Relaxed structures: NiAl on InAs(110)

The contact is strained to fit the semiconductor's face, in one or more orientations, and the learned potential PET-MAD chose the terminations. DFT then relaxed each cell, with the semiconductor's middle held.

A periodic cell with two interfaces (Al63As53In52Ni63), relaxed in r2SCAN:
231
Lattice="8.6379 0 0 0 12.2159 0 -2.8977 -3.922 42.4127" pbc="T T T"
In 0 0 1.08
In 4.319 0 1.08
As 2.159 1.527 1.08
As 6.478 1.527 1.08
In 0 6.108 1.08
In 4.319 6.108 1.08
As 2.159 7.635 1.08
As 6.478 7.635 1.08
In 2.16 3.054 3.239
In 6.478 3.054 3.239
As 0 4.581 3.239
As 4.319 4.581 3.239
In 2.16 9.162 3.239
In 6.478 9.162 3.239
As 0 10.689 3.239
As 4.319 10.689 3.239
In 0 0 5.399
In 4.319 0 5.399
As 2.16 1.527 5.399
As 6.478 1.527 5.399
In 0 6.108 5.399
In 4.319 6.108 5.399
As 2.16 7.635 5.399
As 6.478 7.635 5.399
As 4.317 10.539 7.354
In 2.108 9.163 7.527
In 6.525 9.162 7.527
In 2.157 3.087 7.569
In 6.479 3.089 7.567
As 4.318 4.623 7.604
As -0.003 10.743 7.612
As -0.001 4.675 7.715
As 2.326 1.261 9.52
As 6.307 1.27 9.517
In 4.321 -0.531 9.687
In 4.317 6.255 9.708
In -0.006 6.456 9.795
As 2.239 7.871 9.814
As 6.391 7.876 9.817
In -0.005 0.028 9.901
In 2.791 9.825 11.646
In 5.833 9.838 11.647
In 2.82 2.274 11.854
In 5.805 2.272 11.855
As 4.313 4.758 11.965
As -0.004 10.37 11.959
As -0.004 2.078 12.242
As -0.007 5.905 12.388
Al -0.005 -0.033 13.847
Al -0.006 8.033 13.905
Ni 4.312 9.994 13.904
Ni 1.475 10.089 13.911
Ni 7.153 10.085 13.912
Al 2.914 -0.12 13.994
Al 5.713 -0.12 13.991
Ni 4.313 1.862 14.049
Al -0.007 3.991 14.004
Al 2.886 7.988 14.009
Al 5.742 7.988 14.007
Ni 1.547 1.963 14.062
Ni 7.081 1.962 14.06
Al 2.87 4.042 14.106
Al 5.756 4.041 14.11
Ni 4.314 5.997 14.087
Ni 1.49 6.048 14.173
Ni 7.137 6.045 14.18
Ni 1.415 -0.1 15.919
Ni 7.215 -0.102 15.913
Al -0.002 10.095 15.937
Ni 4.311 -0.123 16.014
Al -0.004 1.932 16.01
Al 5.731 1.925 16.048
Ni 1.408 3.963 16.037
Ni 7.22 3.962 16.044
Ni 4.312 8.045 16.019
Ni 1.406 8.072 15.987
Ni 7.224 8.08 15.988
Al 2.876 10.069 15.961
Al 5.748 10.07 15.959
Al 2.894 1.927 16.051
Ni 4.311 3.957 16.071
Al -0.004 6.023 16.1
Al 2.884 6.017 16.106
Al 5.74 6.019 16.105
Al -0.003 -0.108 17.979
Al 2.854 -0.103 17.991
Al 5.769 -0.099 17.986
Ni 1.423 1.938 18.018
Ni 7.202 1.947 18.012
Ni 4.314 1.965 18.048
Al 2.867 8.053 18.048
Al 5.761 8.051 18.048
Ni 1.424 10.072 17.97
Ni 4.313 10.103 17.985
Ni 7.204 10.077 17.965
Al -0.002 3.982 18.078
Al 2.861 3.984 18.07
Al 5.762 3.986 18.071
Ni 1.433 6.004 18.108
Ni 4.313 6.024 18.092
Ni 7.195 5.998 18.108
Al -0.006 8.044 18.055
Ni 1.426 -0.096 20.014
Ni 4.316 -0.092 19.984
Ni 7.198 -0.099 19.983
Al -0.008 1.938 20.025
Al 2.866 1.939 20.027
Al 5.762 1.937 20.029
Al -0.011 10.076 20.018
Al 2.873 10.078 20.016
Al 5.76 10.079 20.013
Ni 1.433 3.981 20.086
Ni 4.31 3.974 20.073
Ni 7.196 3.977 20.089
Al -0.004 6.017 20.113
Al 2.873 6.02 20.109
Al 5.752 6.017 20.109
Ni 1.435 8.049 20.089
Ni 7.186 8.042 20.092
Ni 4.32 8.053 20.085
Al -0.024 -0.108 22.013
Al 2.888 -0.108 22.011
Al 5.756 -0.105 22.005
Ni -1.445 1.933 22.016
Ni 1.434 1.924 22.017
Ni 4.312 1.919 22.011
Ni 1.435 10.089 22.032
Ni 4.33 10.082 22.045
Al -0.004 3.978 22.09
Al 2.873 3.974 22.087
Al 5.75 3.971 22.079
Ni 4.309 5.989 22.144
Al -0.015 8.042 22.105
Al 2.888 8.038 22.107
Al 5.747 8.034 22.119
Ni -1.465 10.081 22.052
Ni -1.443 6.007 22.153
Ni 1.435 6.025 22.157
Al 0 -2.152 24.024
Al 2.869 -2.153 24.021
Ni 1.434 -0.134 24.004
Ni 4.346 -0.128 24.045
Al 0.011 1.93 24.007
Al 2.856 1.928 24.004
Al 5.753 1.932 23.999
Al 5.75 -2.155 24.087
Ni -1.48 -0.129 24.05
Ni -1.458 3.979 24.099
Ni 1.436 3.953 24.091
Ni 4.322 3.977 24.101
Al 5.748 6.006 24.144
Ni 1.435 8.035 24.124
Al 0.015 5.992 24.19
Al 2.857 5.993 24.187
Ni -1.459 8.025 24.192
Ni 4.324 8.031 24.202
Ni -1.408 1.919 25.916
Ni 4.275 1.924 25.912
Ni 1.434 -2.138 25.989
Al -0.001 -0.034 25.968
Al 2.868 -0.033 25.967
Ni 1.433 1.913 26.035
Ni -1.288 -2.127 26.063
Ni 4.154 -2.122 26.065
Al 5.753 -0.087 26.107
Al -0.008 3.882 26.079
Al 2.871 3.882 26.078
Al 5.755 3.919 26.134
Ni -1.477 5.985 26.146
Al 0.03 8.025 26.145
Al 2.835 8.026 26.146
Ni 4.346 5.987 26.151
Al 5.754 8.139 26.227
Ni 1.435 5.936 26.326
As 5.75 1.886 27.731
As 5.751 -1.958 27.844
As 1.432 0.744 28.161
As 5.749 6.523 28.201
In -0.05 -1.724 28.264
In 2.916 -1.718 28.267
In -0.428 5.318 28.452
In 3.286 5.318 28.454
As 1.43 7.252 28.51
In 5.748 2.375 30.349
In 5.748 8.285 30.302
In 1.427 2.156 30.439
As -0.656 3.769 30.549
As 3.513 3.768 30.549
As -0.685 -2.489 30.681
As 3.546 -2.486 30.684
In 1.432 8.246 30.998
As 5.749 0.764 32.534
As 5.747 6.802 32.601
In -0.756 -0.788 32.695
In 3.614 -0.786 32.697
As 1.428 0.687 32.652
In -0.796 5.214 32.755
In 3.651 5.213 32.755
As 1.428 6.605 32.955
As -0.761 -2.363 34.834
As 3.611 -2.363 34.835
In 5.745 2.142 34.824
In 1.426 2.182 34.842
In 5.744 8.272 34.819
As -0.754 3.675 34.884
As 3.606 3.674 34.884
In 1.425 8.364 34.917
In -0.738 -0.868 37.014
In 3.581 -0.868 37.014
As 1.421 0.659 37.014
As 5.74 0.659 37.014
In -0.738 5.24 37.014
In 3.581 5.24 37.014
As 1.421 6.767 37.014
As 5.74 6.767 37.014
As -0.738 -2.395 39.173
As 3.581 -2.395 39.173
In 1.421 2.186 39.173
In 5.74 2.186 39.173
As -0.738 3.713 39.173
As 3.581 3.713 39.173
In 1.421 8.294 39.173
In 5.74 8.294 39.173
In -0.738 -0.868 41.333
In 3.581 -0.868 41.333
As 1.421 0.659 41.333
As 5.74 0.659 41.333
In -0.738 5.24 41.333
In 3.581 5.24 41.333
As 1.421 6.767 41.333
As 5.74 6.767 41.333

A periodic cell with two interfaces (Al63As56In56Ni63), relaxed in r2SCAN:
238
Lattice="8.6379 0 0 0 12.2159 0 -0.8247 -5.5374 44.5007" pbc="T T T"
In 0 0 1.08
In 4.319 0 1.08
As 2.16 1.527 1.08
As 6.478 1.527 1.08
In 0 6.108 1.08
In 4.319 6.108 1.08
As 2.16 7.635 1.08
As 6.478 7.635 1.08
In 2.16 3.054 3.239
In 6.478 3.054 3.239
As 0 4.581 3.239
As 4.319 4.581 3.239
In 2.16 9.162 3.239
In 6.478 9.162 3.239
As 0 10.689 3.239
As 4.319 10.689 3.239
In 0 0 5.399
In 4.319 0 5.399
As 2.16 1.527 5.399
As 6.478 1.527 5.399
In 0 6.108 5.399
In 4.319 6.108 5.399
As 2.16 7.635 5.399
As 6.478 7.635 5.399
As 0.027 4.517 7.502
As 4.302 4.542 7.522
In 2.159 9.177 7.548
In 6.454 9.217 7.505
In 2.177 2.984 7.594
In 6.474 3.036 7.583
As -0.001 10.706 7.577
As 4.299 10.729 7.591
As 6.446 7.502 9.507
In 0.009 6.096 9.594
In 4.244 6.053 9.675
As 2.139 7.661 9.717
In 4.373 -0.051 9.843
In 0.005 0.001 9.768
As 2.194 1.483 9.777
As 6.491 1.519 9.758
In 6.556 9.056 11.564
As -0.079 4.574 11.723
As 4.278 4.506 11.812
In 2.2 9.219 11.89
As -0.017 -1.404 12.011
In 2.069 2.993 11.971
In 6.431 2.977 11.977
As 4.477 10.698 12.055
In 2.16 0.015 13.809
In 6.602 -0.97 13.892
In 0.154 5.941 13.931
In 4.52 6.031 13.93
As 2.369 7.656 13.998
As 6.839 7.88 14.06
As 5.645 1.662 14.276
As 1.026 2.776 14.508
Ni 7.08 9.509 15.9
Al 7.65 2.152 16.044
Al 2.83 3.503 16.126
Ni 0.295 4.407 16.105
Al 0.885 8.968 16.11
Al 4.691 -1.947 16.159
Ni 2.369 -1.243 16.224
Al -0.019 -0.682 16.179
Ni 6.265 0.066 16.172
Al 3.855 0.765 16.163
Ni 1.467 1.233 16.198
Al 6.578 4.882 16.206
Ni 8.011 6.931 16.244
Al 5.564 7.545 16.228
Ni 3.208 8.301 16.215
Ni 5.216 2.863 16.254
Al 1.867 6.238 16.256
Ni 4.228 5.489 16.372
Al 6.672 -1.294 18.128
Ni 8.12 0.767 18.098
Ni 3.321 2.117 18.141
Al 0.916 2.804 18.097
Ni 7.18 3.463 18.12
Ni 0.427 -1.95 18.232
Ni 4.297 -0.568 18.173
Al 1.882 0.071 18.227
Al 5.732 1.445 18.18
Ni 2.341 4.814 18.169
Al -0.086 5.553 18.192
Ni 6.13 6.227 18.206
Al 3.709 6.925 18.227
Ni 1.297 7.628 18.163
Al 7.56 8.29 18.163
Ni 5.175 8.943 18.167
Al 2.801 9.615 18.21
Al 4.752 4.135 18.253
Ni 0.424 4.15 20.145
Al 4.733 -1.933 20.189
Ni 2.34 -1.258 20.248
Al -0.068 -0.568 20.187
Ni 6.178 0.083 20.187
Al 3.781 0.78 20.192
Ni 1.373 1.459 20.185
Al 7.628 2.118 20.17
Ni 5.233 2.788 20.211
Al 2.819 3.479 20.194
Al 6.667 4.83 20.189
Ni 4.258 5.538 20.197
Al 1.839 6.208 20.189
Ni 8.073 6.897 20.177
Al 5.682 7.583 20.203
Ni 3.284 8.256 20.235
Al 0.885 8.922 20.224
Ni 7.13 9.616 20.2
Al 2.803 -2.611 22.235
Ni 0.404 -1.92 22.226
Al 6.65 -1.268 22.215
Ni 4.237 -0.585 22.198
Al 1.843 0.115 22.227
Ni 8.082 0.766 22.214
Al 5.691 1.443 22.211
Ni 3.292 2.136 22.217
Al 0.894 2.806 22.216
Ni 7.135 3.471 22.207
Al 4.736 4.166 22.212
Ni 2.343 4.838 22.212
Al -0.058 5.514 22.198
Ni 6.189 6.206 22.197
Al 3.775 6.874 22.208
Ni 1.38 7.564 22.227
Al 7.613 8.249 22.212
Ni 5.206 8.925 22.21
Ni 7.129 -2.624 24.247
Al 4.724 -1.935 24.231
Ni 2.326 -1.244 24.234
Ni 6.162 0.069 24.2
Al 3.772 0.772 24.225
Al 7.622 2.102 24.235
Ni 5.217 2.805 24.226
Al 2.809 3.488 24.244
Ni 0.401 4.152 24.247
Al 6.651 4.854 24.212
Ni 4.25 5.538 24.224
Al 1.842 6.196 24.219
Ni 8.092 6.9 24.218
Al 5.695 7.564 24.219
Ni 3.284 8.233 24.205
Al -0.065 -0.587 24.273
Ni 1.379 1.441 24.275
Al 0.879 8.932 24.258
Al 2.794 -2.634 26.205
Al 5.727 1.413 26.189
Ni 7.129 3.481 26.214
Al 4.701 4.196 26.206
Al -0.104 5.537 26.22
Al 3.754 6.893 26.224
Ni 1.332 7.528 26.242
Ni 5.198 8.917 26.218
Al 6.678 -1.278 26.263
Ni 4.259 -0.568 26.258
Al 1.875 0.104 26.322
Ni 8.145 0.75 26.333
Ni 3.329 2.096 26.273
Al 0.906 2.809 26.257
Ni 2.287 4.89 26.283
Ni 6.14 6.228 26.251
Al 7.6 8.244 26.313
Ni 0.417 -1.931 26.354
Ni 5.236 2.784 28.077
Al 4.74 -1.929 28.167
Ni 2.356 -1.421 28.224
Ni 6.162 0.111 28.194
Al 7.569 2.152 28.245
Al 2.884 3.51 28.195
Ni 0.39 4.195 28.172
Al 6.577 4.826 28.154
Ni 4.211 5.591 28.217
Al 5.705 7.568 28.25
Ni 3.306 8.25 28.157
Al 0.86 -3.387 28.286
Al 3.823 0.797 28.341
Al 1.875 6.244 28.349
Ni -0.517 6.767 28.299
Ni 7.139 -2.609 28.373
Al 0.017 -0.561 28.383
Ni 1.302 1.666 28.392
As 2.125 0.092 30.07
As 6.912 -0.77 30.231
As 7.91 5.33 30.256
In 2.742 -2.709 30.445
In 1.192 3.357 30.516
In 5.508 3.547 30.472
As 3.33 5.158 30.493
In 5.653 -3.052 30.644
As 1.487 -3.869 32.529
In 7.691 0.483 32.518
In 3.336 0.646 32.497
In -0.565 6.669 32.574
As 5.571 2.088 32.652
In 3.468 6.613 32.726
As 1.142 2.102 32.79
As 5.775 7.912 32.873
As 7.816 -0.986 34.732
As 3.518 -0.93 34.673
In 1.376 -2.467 34.76
In 5.661 -2.492 34.791
In 5.661 3.633 34.798
As 7.832 5.169 34.78
In 1.28 3.612 34.929
As 3.46 5.087 34.858
As 1.325 -3.993 36.929
In 3.531 0.538 36.9
In 7.809 0.535 36.914
As 5.674 2.091 36.946
In 7.798 6.696 36.94
As 5.632 -4.003 36.96
As 1.347 2.026 37.005
In 3.476 6.688 36.955
In 1.335 -2.483 39.102
In 5.654 -2.483 39.102
As 3.494 -0.956 39.102
As 7.813 -0.956 39.102
In 1.335 3.625 39.102
In 5.654 3.625 39.102
As 3.494 5.152 39.102
As 7.813 5.152 39.102
As 1.335 -4.01 41.261
As 5.654 -4.01 41.261
In 3.494 0.571 41.261
In 7.813 0.571 41.261
As 1.335 2.098 41.261
As 5.654 2.098 41.261
In 3.494 6.679 41.261
In 7.813 6.679 41.261
In 1.335 -2.483 43.421
In 5.654 -2.483 43.421
As 3.494 -0.956 43.421
As 7.813 -0.956 43.421
In 1.335 3.625 43.421
In 5.654 3.625 43.421
As 3.494 5.152 43.421
As 7.813 5.152 43.421

A periodic cell with two interfaces (Al30As24In24Ni26), relaxed in r2SCAN:
104
Lattice="0 6.1079 0 -8.6379 0 0 0.6957 0.5853 39.113" pbc="T T T"
As -6.478 1.527 1.08
As -2.16 1.527 1.08
In -4.319 6.108 1.08
In 0 6.108 1.08
In -6.478 3.054 3.239
In -2.159 3.054 3.239
As -4.319 4.581 3.239
As 0 4.581 3.239
As -6.478 1.527 5.399
As -2.16 1.527 5.399
In -4.319 6.108 5.399
In 0 6.108 5.399
As -4.321 4.561 7.532
As -0.003 4.571 7.524
In -2.161 3.05 7.573
In -6.482 3.051 7.572
As -6.463 1.515 9.73
As -2.184 1.513 9.73
In -4.325 6.078 9.684
In -0.004 6.101 9.67
As -0.005 4.439 11.701
As -4.329 4.643 11.91
In -6.542 2.718 12.108
In -2.1 2.72 12.106
Al -0.019 5.982 13.615
Al -5.706 5.938 13.69
Al -2.967 5.94 13.692
Ni -7.147 1.602 14.336
Ni -1.527 1.605 14.336
Ni -4.341 1.629 14.48
Al -0.02 3.462 14.886
Al -5.772 3.485 15
Al -2.902 3.485 15.003
Ni -1.456 5.31 15.55
Ni -7.22 5.309 15.551
Ni -4.336 5.32 15.675
Al -0.02 1.051 16.229
Al -5.785 1.057 16.305
Al -2.89 1.058 16.308
Ni -7.243 2.905 16.857
Ni -4.338 2.919 16.925
Ni -1.435 2.906 16.87
Al -0.017 4.753 17.544
Al -5.804 4.748 17.579
Al -2.875 4.751 17.581
Ni -7.229 0.486 18.192
Ni -4.346 0.481 18.195
Ni -1.44 0.488 18.204
Al -0.012 2.353 18.848
Al -5.79 2.347 18.863
Al -2.892 2.346 18.858
Ni -7.222 4.205 19.531
Ni -4.348 4.193 19.515
Ni -1.444 4.2 19.518
Al -2.902 6.048 20.143
Al -0.009 6.056 20.148
Al -5.782 6.049 20.165
Ni -7.224 1.81 20.823
Ni -4.335 1.802 20.802
Ni -1.453 1.792 20.825
Al -2.91 3.64 21.441
Al -0.01 3.642 21.452
Al -5.773 3.653 21.474
Ni -7.239 5.478 22.14
Ni -4.312 5.48 22.133
Ni -1.46 5.476 22.085
Al -5.773 1.226 22.711
Al -2.857 1.227 22.736
Al -0.066 1.222 22.746
Ni -1.46 3.181 23.416
Ni -7.244 3.075 23.452
Ni -4.306 3.086 23.462
Al -5.776 4.901 24.088
Al -2.894 4.974 24.093
Al -0.019 4.97 24.095
Ni -7.203 0.646 24.552
Ni -4.348 0.645 24.552
Al -2.82 2.367 25.195
Al -0.093 2.372 25.195
Al -5.775 2.436 25.3
In -7.783 6.334 27.004
In -3.78 6.336 27.005
As -1.459 1.981 27.272
As -5.783 1.954 27.659
In -1.459 3.601 29.38
As -7.965 5.131 29.363
As -3.592 5.131 29.363
In -5.778 3.678 29.568
In -7.96 0.576 31.528
In -3.601 0.576 31.529
As -5.781 2.068 31.628
As -1.461 2.109 31.557
In -5.783 3.639 33.714
In -1.464 3.639 33.714
As -7.942 5.166 33.714
As -3.623 5.166 33.714
In -7.942 0.585 35.874
In -3.623 0.585 35.874
As -5.783 2.112 35.874
As -1.464 2.112 35.874
In -5.783 3.639 38.033
In -1.464 3.639 38.033
As -7.942 5.166 38.033
As -3.623 5.166 38.033

A periodic cell with two interfaces (Al40As41In39Ni42), relaxed in r2SCAN:
162
Lattice="0 6.1079 0 -12.9569 0 0 -3.0479 -2.4371 40.8175" pbc="T T T"
In -12.957 0 1.08
In -8.638 0 1.08
In -4.319 0 1.08
As -10.797 1.527 1.08
As -6.478 1.527 1.08
As -2.159 1.527 1.08
In -10.797 3.054 3.239
In -6.478 3.054 3.239
In -2.159 3.054 3.239
As -12.957 4.581 3.239
As -8.638 4.581 3.239
As -4.319 4.581 3.239
In -12.957 0 5.399
In -8.638 0 5.399
In -4.319 0 5.399
As -10.797 1.527 5.399
As -6.478 1.527 5.399
As -2.16 1.527 5.399
In -2.159 3.038 7.529
In -6.501 3.142 7.498
As -12.98 4.522 7.491
As -4.296 4.577 7.542
In -10.798 3.052 7.58
As -8.659 4.629 7.648
In -4.284 0.108 9.595
As -10.904 1.334 9.596
As -6.417 1.632 9.624
In -13.05 -0.22 9.725
As -2.099 1.571 9.695
In -8.567 0.127 9.818
In -2.422 2.803 12.027
As -13.09 4.477 12.037
In -11.547 1.812 12.077
As -4.151 -0.595 12.185
In -6.291 2.311 12.188
As -8.242 -0.238 12.513
As -8.958 3.472 12.497
Ni -6.041 -0.039 13.501
Ni -4.651 3.691 13.541
Ni -11.202 3.83 13.536
Ni -2.161 5.016 13.456
Ni -12.516 -0.028 13.621
Ni -3.606 1.226 13.59
Al -10.52 -0.478 14.897
Al -1.499 0.733 14.857
Al -11.873 1.895 14.904
Al -9.26 3.12 14.943
Al -13.201 4.271 14.936
Al -6.682 4.261 14.932
Al -4.095 -0.592 15.018
Al -7.97 0.631 14.951
Al -5.424 1.855 14.987
Al -2.786 3.094 14.964
Ni -12.521 0.07 16.346
Ni -11.203 3.728 16.311
Ni -6.075 0.022 16.383
Ni -9.869 1.268 16.362
Ni -3.417 1.255 16.401
Ni -13.813 2.492 16.414
Ni -7.362 2.486 16.401
Ni -4.76 3.681 16.409
Ni -8.618 4.925 16.413
Ni -2.115 4.945 16.371
Al -10.583 -0.565 17.85
Al -11.848 1.892 17.843
Al -4.093 -0.574 17.864
Al -7.98 0.645 17.891
Al -1.484 0.646 17.865
Al -5.394 1.858 17.875
Al -9.291 3.105 17.877
Al -2.793 3.102 17.861
Al -13.13 4.343 17.855
Al -6.686 4.31 17.885
Ni -12.496 0.06 19.344
Ni -9.937 1.263 19.31
Ni -3.437 1.258 19.322
Ni -13.791 2.499 19.297
Ni -7.344 2.479 19.34
Ni -11.212 3.715 19.346
Ni -4.725 3.706 19.323
Ni -8.649 4.925 19.335
Ni -2.139 4.924 19.336
Ni -6.029 0.036 19.355
Al -10.559 -0.555 20.822
Al -4.085 -0.583 20.792
Al -14.446 0.665 20.789
Al -8.004 0.653 20.786
Al -11.844 1.892 20.81
Al -5.382 1.869 20.78
Al -9.293 3.095 20.816
Al -2.786 3.087 20.792
Al -13.148 4.319 20.795
Al -6.688 4.307 20.773
Ni -3.449 1.236 22.249
Ni -7.326 2.468 22.245
Ni -8.577 -1.18 22.297
Ni -2.113 -1.187 22.265
Ni -12.52 0.046 22.256
Ni -6.065 0.046 22.261
Ni -13.779 2.506 22.291
Ni -11.232 3.727 22.323
Ni -4.776 3.69 22.273
Ni -9.908 1.287 22.363
Al -2.797 3.073 23.645
Al -4.125 -0.588 23.673
Al -14.444 0.651 23.704
Al -7.965 0.666 23.724
Al -11.911 1.82 23.733
Al -5.381 1.816 23.725
Al -6.675 4.292 23.7
Al -10.578 -0.553 23.76
Al -9.22 3.187 23.773
Al -13.159 4.397 23.815
Ni -11.222 3.626 25.041
Ni -2.312 -1.22 25.078
Ni -3.355 1.246 25.123
Ni -9.904 1.383 25.132
Ni -13.827 2.574 25.217
Ni -4.746 3.625 25.152
As -6.95 3.409 26.129
As -7.67 1.012 26.174
In -5.004 -0.14 26.464
As -2.86 3.067 26.482
In -10.281 -0.631 26.586
As -11.804 2.028 26.631
In -14.1 0.364 26.651
In -7.285 3.805 28.821
In -11.783 3.438 28.945
As -13.776 -0.864 28.99
As -5.124 -0.815 29.029
As -9.632 -1.12 29.063
In -2.994 3.763 29.074
As -7.379 2.176 30.972
In -9.533 0.622 31.053
As -3.011 2.138 31.137
In -13.837 0.58 31.179
In -5.213 0.698 31.154
As -11.712 2.091 31.191
As -9.501 -0.889 33.243
In -7.379 3.642 33.209
As -13.846 -0.948 33.307
As -5.227 -0.909 33.257
In -11.653 3.693 33.278
In -3.063 3.681 33.275
In -13.845 0.617 35.419
In -9.526 0.617 35.419
In -5.207 0.617 35.419
As -11.686 2.144 35.419
As -7.367 2.144 35.419
As -3.048 2.144 35.419
As -13.845 -0.91 37.578
As -9.526 -0.91 37.578
As -5.207 -0.91 37.578
In -11.686 3.671 37.578
In -7.367 3.671 37.578
In -3.048 3.671 37.578
In -13.845 0.617 39.738
In -9.526 0.617 39.738
In -5.207 0.617 39.738
As -11.686 2.144 39.738
As -7.367 2.144 39.738
As -3.048 2.144 39.738
